Relaxed structures from a DFT study of cyclo[CH2CH2CH2CH2CH2] adsorbed on Al-terminated γ-TiAl(110)

They can include metastable forms and reference structures, such as a clean host or a free molecule. Learned potentials proposed many of the starting structures, and made any amorphous part.

A slab (Al48C5H10Ti36), relaxed in rev-vdW-DF2 with the first 48 atoms held:
99
Lattice="12.1905 0 0 -4.0635 11.2331 0 0 0 27.5" pbc="T T F"
Al 0 1.404 6
Al 4.064 1.404 6
Al 8.127 1.404 6
Al 0 4.212 6
Al 4.064 4.212 6
Al 8.127 4.212 6
Al 0 7.021 6
Al 4.064 7.021 6
Al 8.127 7.021 6
Al 0 9.829 6
Al 4.064 9.829 6
Al 8.127 9.829 6
Ti 2.032 0 7.404
Ti 6.095 0 7.404
Ti 10.159 0 7.404
Ti 2.032 2.808 7.404
Ti 6.095 2.808 7.404
Ti 10.159 2.808 7.404
Ti -2.032 5.617 7.404
Ti 2.032 5.617 7.404
Ti 6.095 5.617 7.404
Ti -2.032 8.425 7.404
Ti 2.032 8.425 7.404
Ti 6.095 8.425 7.404
Al 0 1.404 8.808
Al 4.064 1.404 8.808
Al 8.127 1.404 8.808
Al 0 4.212 8.808
Al 4.064 4.212 8.808
Al 8.127 4.212 8.808
Al 0 7.021 8.808
Al 4.064 7.021 8.808
Al 8.127 7.021 8.808
Al 0 9.829 8.808
Al 4.064 9.829 8.808
Al 8.127 9.829 8.808
Ti 2.032 0 10.212
Ti 6.095 0 10.212
Ti 10.159 0 10.212
Ti 2.032 2.808 10.212
Ti 6.095 2.808 10.212
Ti 10.159 2.808 10.212
Ti -2.032 5.617 10.212
Ti 2.032 5.617 10.212
Ti 6.095 5.617 10.212
Ti -2.032 8.425 10.212
Ti 2.032 8.425 10.212
Ti 6.095 8.425 10.212
Al 0 1.405 11.636
Al 4.064 1.405 11.637
Al 8.127 1.404 11.637
Al 0 4.213 11.637
Al 4.064 4.212 11.637
Al 8.127 4.211 11.637
Al 0.001 7.021 11.637
Al 4.064 7.02 11.637
Al 8.126 7.02 11.631
Al 0.001 9.829 11.637
Al 4.063 9.829 11.637
Al 8.127 9.83 11.631
Ti 2.03 0.001 13.046
Ti 10.161 0 13.048
Ti 10.159 2.808 13.05
Ti 6.097 5.615 13.049
Ti 10.157 5.616 13.046
Ti -2.034 8.425 13.043
Ti 6.098 8.425 13.047
Ti 2.031 2.81 13.051
Ti 6.096 2.806 13.051
Ti 2.032 5.618 13.051
Ti 2.032 8.425 13.051
Ti 2.032 11.232 13.051
Al 0 1.404 14.37
Al 4.061 1.402 14.372
Al 8.129 1.402 14.371
Al -0.002 4.215 14.371
Al 4.065 4.213 14.371
Al 8.128 4.213 14.371
Al -0.005 7.022 14.371
Al 4.067 7.021 14.371
Al 8.127 7.021 14.358
Al -0.005 9.827 14.371
Al 4.067 9.828 14.371
Al 8.127 9.829 14.356
H 9.424 7.174 16.918
H -2.807 9.859 16.897
H 7 9.66 17.114
H 7.033 7.28 17.153
C -3.144 9.716 17.942
C 9.088 7.32 17.963
C 7.596 7.715 17.997
C 7.569 9.27 17.975
H -1.3 8.553 18.309
H 9.295 6.381 18.498
C -2.374 8.536 18.547
H -2.972 10.669 18.463
H 7.122 7.336 18.915
H 7.072 9.658 18.877
H -2.472 8.543 19.647

A slab (Al48C5H10Ti36), relaxed in rev-vdW-DF2 with the first 48 atoms held:
99
Lattice="12.1905 0 0 -4.0635 11.2331 0 0 0 27.5" pbc="T T F"
Al 0 1.404 6
Al 4.064 1.404 6
Al 8.127 1.404 6
Al 0 4.212 6
Al 4.064 4.212 6
Al 8.127 4.212 6
Al 0 7.021 6
Al 4.064 7.021 6
Al 8.127 7.021 6
Al 0 9.829 6
Al 4.064 9.829 6
Al 8.127 9.829 6
Ti 2.032 0 7.404
Ti 6.095 0 7.404
Ti 10.159 0 7.404
Ti 2.032 2.808 7.404
Ti 6.095 2.808 7.404
Ti 10.159 2.808 7.404
Ti -2.032 5.617 7.404
Ti 2.032 5.617 7.404
Ti 6.095 5.617 7.404
Ti -2.032 8.425 7.404
Ti 2.032 8.425 7.404
Ti 6.095 8.425 7.404
Al 0 1.404 8.808
Al 4.064 1.404 8.808
Al 8.127 1.404 8.808
Al 0 4.212 8.808
Al 4.064 4.212 8.808
Al 8.127 4.212 8.808
Al 0 7.021 8.808
Al 4.064 7.021 8.808
Al 8.127 7.021 8.808
Al 0 9.829 8.808
Al 4.064 9.829 8.808
Al 8.127 9.829 8.808
Ti 2.032 0 10.212
Ti 6.095 0 10.212
Ti 10.159 0 10.212
Ti 2.032 2.808 10.212
Ti 6.095 2.808 10.212
Ti 10.159 2.808 10.212
Ti -2.032 5.617 10.212
Ti 2.032 5.617 10.212
Ti 6.095 5.617 10.212
Ti -2.032 8.425 10.212
Ti 2.032 8.425 10.212
Ti 6.095 8.425 10.212
Al 0 1.404 11.637
Al 4.063 1.404 11.633
Al 8.128 1.404 11.635
Al 0 4.213 11.636
Al 4.063 4.213 11.636
Al 8.128 4.212 11.636
Al 0 7.021 11.637
Al 4.064 7.021 11.637
Al 8.127 7.02 11.637
Al 0 9.829 11.636
Al 4.064 9.829 11.637
Al 8.127 9.828 11.636
Ti 2.032 0 13.048
Ti 6.094 0.001 13.05
Ti 10.16 0 13.049
Ti 2.031 2.808 13.048
Ti 6.095 2.807 13.048
Ti 10.16 2.808 13.049
Ti -2.031 5.616 13.05
Ti 2.032 5.617 13.049
Ti 6.095 5.615 13.049
Ti -2.032 8.424 13.05
Ti 2.033 8.425 13.049
Ti 6.095 8.425 13.05
Al 0.002 1.404 14.372
Al 4.061 1.404 14.366
Al 8.128 1.404 14.367
Al 0.001 4.212 14.37
Al 4.062 4.212 14.368
Al 8.128 4.212 14.367
Al 0.001 7.021 14.37
Al 4.064 7.02 14.371
Al 8.126 7.019 14.371
Al -0.001 9.828 14.368
Al 4.064 9.83 14.37
Al 8.128 9.829 14.37
H 6.161 3.114 16.761
H 2.053 11.177 16.9
H 4.166 1.212 16.963
H 7.898 1.484 17.292
C 6.29 2.898 17.837
C 6.013 0.461 17.868
C 4.633 1.159 17.968
C 7.07 1.587 18.015
H 4.14 3.305 18.172
H 6.793 3.766 18.291
C 4.924 2.586 18.458
H 3.92 0.618 18.606
H 2.072 10.93 18.65
H 7.526 1.556 19.018
H 5 2.601 19.559

A slab (Al48C5H10Ti36), relaxed in rev-vdW-DF2 with the first 48 atoms held:
99
Lattice="12.1905 0 0 -4.0635 11.2331 0 0 0 27.5" pbc="T T F"
Al 0 1.404 6
Al 4.064 1.404 6
Al 8.127 1.404 6
Al 0 4.212 6
Al 4.064 4.212 6
Al 8.127 4.212 6
Al 0 7.021 6
Al 4.064 7.021 6
Al 8.127 7.021 6
Al 0 9.829 6
Al 4.064 9.829 6
Al 8.127 9.829 6
Ti 2.032 0 7.404
Ti 6.095 0 7.404
Ti 10.159 0 7.404
Ti 2.032 2.808 7.404
Ti 6.095 2.808 7.404
Ti 10.159 2.808 7.404
Ti -2.032 5.617 7.404
Ti 2.032 5.617 7.404
Ti 6.095 5.617 7.404
Ti -2.032 8.425 7.404
Ti 2.032 8.425 7.404
Ti 6.095 8.425 7.404
Al 0 1.404 8.808
Al 4.064 1.404 8.808
Al 8.127 1.404 8.808
Al 0 4.212 8.808
Al 4.064 4.212 8.808
Al 8.127 4.212 8.808
Al 0 7.021 8.808
Al 4.064 7.021 8.808
Al 8.127 7.021 8.808
Al 0 9.829 8.808
Al 4.064 9.829 8.808
Al 8.127 9.829 8.808
Ti 2.032 0 10.212
Ti 6.095 0 10.212
Ti 10.159 0 10.212
Ti 2.032 2.808 10.212
Ti 6.095 2.808 10.212
Ti 10.159 2.808 10.212
Ti -2.032 5.617 10.212
Ti 2.032 5.617 10.212
Ti 6.095 5.617 10.212
Ti -2.032 8.425 10.212
Ti 2.032 8.425 10.212
Ti 6.095 8.425 10.212
Al 0 1.404 11.637
Al 4.063 1.404 11.637
Al 8.127 1.404 11.637
Al 0 4.212 11.637
Al 4.062 4.212 11.635
Al 8.128 4.212 11.634
Al 0 7.021 11.637
Al 4.062 7.02 11.635
Al 8.128 7.021 11.634
Al 0 9.829 11.637
Al 4.063 9.829 11.637
Al 8.127 9.829 11.637
Ti 6.096 2.809 13.047
Ti 10.159 2.808 13.049
Ti -2.031 5.616 13.048
Ti 6.097 5.617 13.046
Ti -2.031 8.425 13.049
Ti 2.031 8.425 13.05
Ti 6.095 8.424 13.047
Ti 2.032 0 13.051
Ti 6.096 0 13.05
Ti 10.158 -0.001 13.05
Ti 2.032 2.808 13.051
Ti 2.031 5.616 13.05
Al -0.001 1.403 14.371
Al 4.065 1.405 14.371
Al 8.126 1.406 14.371
Al -0.002 4.212 14.371
Al 4.063 4.213 14.366
Al 8.127 4.213 14.367
Al -0.001 7.02 14.371
Al 4.061 7.019 14.365
Al 8.129 7.02 14.365
Al 0 9.829 14.37
Al 4.064 9.827 14.371
Al 8.126 9.827 14.371
H 5.488 4.446 16.845
H 5.694 7.126 16.833
H 7.838 4.429 17.159
H 8.029 6.802 17.172
C 5.772 4.575 17.906
C 5.953 6.965 17.896
C 7.28 4.884 17.997
C 7.396 6.433 18
H 4.029 5.909 18.169
H 5.49 3.65 18.431
H 5.811 7.926 18.413
C 5.088 5.831 18.459
H 7.71 4.461 18.917
H 7.875 6.783 18.927
H 5.131 5.832 19.562

A slab (Al48C5H10Ti36), relaxed in rev-vdW-DF2 with the first 48 atoms held:
99
Lattice="12.1905 0 0 -4.0635 11.2331 0 0 0 27.5" pbc="T T F"
Al 0 1.404 6
Al 4.064 1.404 6
Al 8.127 1.404 6
Al 0 4.212 6
Al 4.064 4.212 6
Al 8.127 4.212 6
Al 0 7.021 6
Al 4.064 7.021 6
Al 8.127 7.021 6
Al 0 9.829 6
Al 4.064 9.829 6
Al 8.127 9.829 6
Ti 2.032 0 7.404
Ti 6.095 0 7.404
Ti 10.159 0 7.404
Ti 2.032 2.808 7.404
Ti 6.095 2.808 7.404
Ti 10.159 2.808 7.404
Ti -2.032 5.617 7.404
Ti 2.032 5.617 7.404
Ti 6.095 5.617 7.404
Ti -2.032 8.425 7.404
Ti 2.032 8.425 7.404
Ti 6.095 8.425 7.404
Al 0 1.404 8.808
Al 4.064 1.404 8.808
Al 8.127 1.404 8.808
Al 0 4.212 8.808
Al 4.064 4.212 8.808
Al 8.127 4.212 8.808
Al 0 7.021 8.808
Al 4.064 7.021 8.808
Al 8.127 7.021 8.808
Al 0 9.829 8.808
Al 4.064 9.829 8.808
Al 8.127 9.829 8.808
Ti 2.032 0 10.212
Ti 6.095 0 10.212
Ti 10.159 0 10.212
Ti 2.032 2.808 10.212
Ti 6.095 2.808 10.212
Ti 10.159 2.808 10.212
Ti -2.032 5.617 10.212
Ti 2.032 5.617 10.212
Ti 6.095 5.617 10.212
Ti -2.032 8.425 10.212
Ti 2.032 8.425 10.212
Ti 6.095 8.425 10.212
Al 0 1.404 11.636
Al 4.063 1.404 11.636
Al 8.128 1.404 11.635
Al 0 4.213 11.636
Al 4.063 4.212 11.633
Al 8.128 4.213 11.634
Al 0 7.021 11.636
Al 4.063 7.021 11.636
Al 8.127 7.021 11.637
Al 0 9.829 11.637
Al 4.064 9.829 11.637
Al 8.127 9.828 11.637
Ti 2.031 -0.001 13.049
Ti 6.096 0.001 13.049
Ti 10.159 0 13.049
Ti 2.031 2.808 13.048
Ti 6.095 2.809 13.047
Ti 10.16 2.809 13.049
Ti -2.03 5.617 13.049
Ti 2.033 5.616 13.048
Ti 6.094 5.615 13.049
Ti 2.032 8.425 13.049
Ti 6.095 8.424 13.049
Ti -2.031 8.425 13.05
Al 0 1.404 14.37
Al 4.062 1.404 14.368
Al 8.129 1.405 14.366
Al 0.002 4.213 14.372
Al 4.062 4.211 14.365
Al 8.129 4.213 14.365
Al 0.002 7.02 14.37
Al 4.062 7.02 14.368
Al 8.127 7.02 14.369
Al 0.001 9.83 14.37
Al 4.063 9.83 14.371
Al 8.126 9.828 14.371
H 6.279 2.555 16.757
H 5.989 5.747 16.896
H 4.164 4.293 16.952
H 7.879 4.332 17.228
C 6.407 2.797 17.828
C 5.937 5.207 17.856
C 7.084 4.168 17.977
C 4.62 4.398 17.959
H 4.301 2.224 18.198
H 6.984 1.978 18.285
C 5.029 3.007 18.464
H 3.861 4.885 18.587
H 6.005 5.965 18.65
H 7.567 4.243 18.965
H 5.12 3.014 19.564

A slab (Al48C5H10Ti36), relaxed in rev-vdW-DF2 with the first 48 atoms held:
99
Lattice="12.1905 0 0 -4.0635 11.2331 0 0 0 27.5" pbc="T T F"
Al 0 1.404 6
Al 4.064 1.404 6
Al 8.127 1.404 6
Al 0 4.212 6
Al 4.064 4.212 6
Al 8.127 4.212 6
Al 0 7.021 6
Al 4.064 7.021 6
Al 8.127 7.021 6
Al 0 9.829 6
Al 4.064 9.829 6
Al 8.127 9.829 6
Ti 2.032 0 7.404
Ti 6.095 0 7.404
Ti 10.159 0 7.404
Ti 2.032 2.808 7.404
Ti 6.095 2.808 7.404
Ti 10.159 2.808 7.404
Ti -2.032 5.617 7.404
Ti 2.032 5.617 7.404
Ti 6.095 5.617 7.404
Ti -2.032 8.425 7.404
Ti 2.032 8.425 7.404
Ti 6.095 8.425 7.404
Al 0 1.404 8.808
Al 4.064 1.404 8.808
Al 8.127 1.404 8.808
Al 0 4.212 8.808
Al 4.064 4.212 8.808
Al 8.127 4.212 8.808
Al 0 7.021 8.808
Al 4.064 7.021 8.808
Al 8.127 7.021 8.808
Al 0 9.829 8.808
Al 4.064 9.829 8.808
Al 8.127 9.829 8.808
Ti 2.032 0 10.212
Ti 6.095 0 10.212
Ti 10.159 0 10.212
Ti 2.032 2.808 10.212
Ti 6.095 2.808 10.212
Ti 10.159 2.808 10.212
Ti -2.032 5.617 10.212
Ti 2.032 5.617 10.212
Ti 6.095 5.617 10.212
Ti -2.032 8.425 10.212
Ti 2.032 8.425 10.212
Ti 6.095 8.425 10.212
Al 0 1.404 11.636
Al 4.064 1.405 11.637
Al 8.127 1.403 11.637
Al 0 4.212 11.636
Al 4.063 4.213 11.636
Al 8.128 4.212 11.635
Al 0 7.021 11.636
Al 4.063 7.021 11.637
Al 8.128 7.021 11.632
Al 0 9.83 11.636
Al 4.064 9.828 11.637
Al 8.127 9.829 11.636
Ti 2.032 0.001 13.05
Ti 6.097 2.809 13.049
Ti 10.159 2.807 13.048
Ti -2.03 5.616 13.045
Ti 2.029 5.617 13.05
Ti 6.098 5.617 13.049
Ti -2.03 8.426 13.046
Ti 2.03 8.425 13.05
Ti 6.098 8.423 13.05
Ti 6.096 0 13.051
Ti 2.031 2.809 13.05
Ti 6.095 11.232 13.05
Al -0.001 1.404 14.371
Al 4.065 1.406 14.371
Al 8.127 1.405 14.372
Al -0.002 4.212 14.371
Al 4.063 4.213 14.368
Al 8.131 4.212 14.366
Al -0.003 7.021 14.371
Al 4.063 7.02 14.369
Al 8.134 7.02 14.361
Al -0.001 9.83 14.371
Al 4.064 9.827 14.372
Al 8.129 9.829 14.369
H 6.003 5.224 16.729
H 6.332 7.967 16.872
H 8.514 7.14 17.035
H 8.287 4.809 17.499
C 6.151 5.284 17.823
C 6.557 7.656 17.907
H 4.527 6.78 17.954
C 7.939 6.952 17.962
C 7.647 5.44 18.138
H 5.707 4.379 18.266
C 5.54 6.588 18.345
H 6.519 8.563 18.529
H 8.563 7.336 18.782
H 7.841 5.135 19.179
H 5.465 6.554 19.445
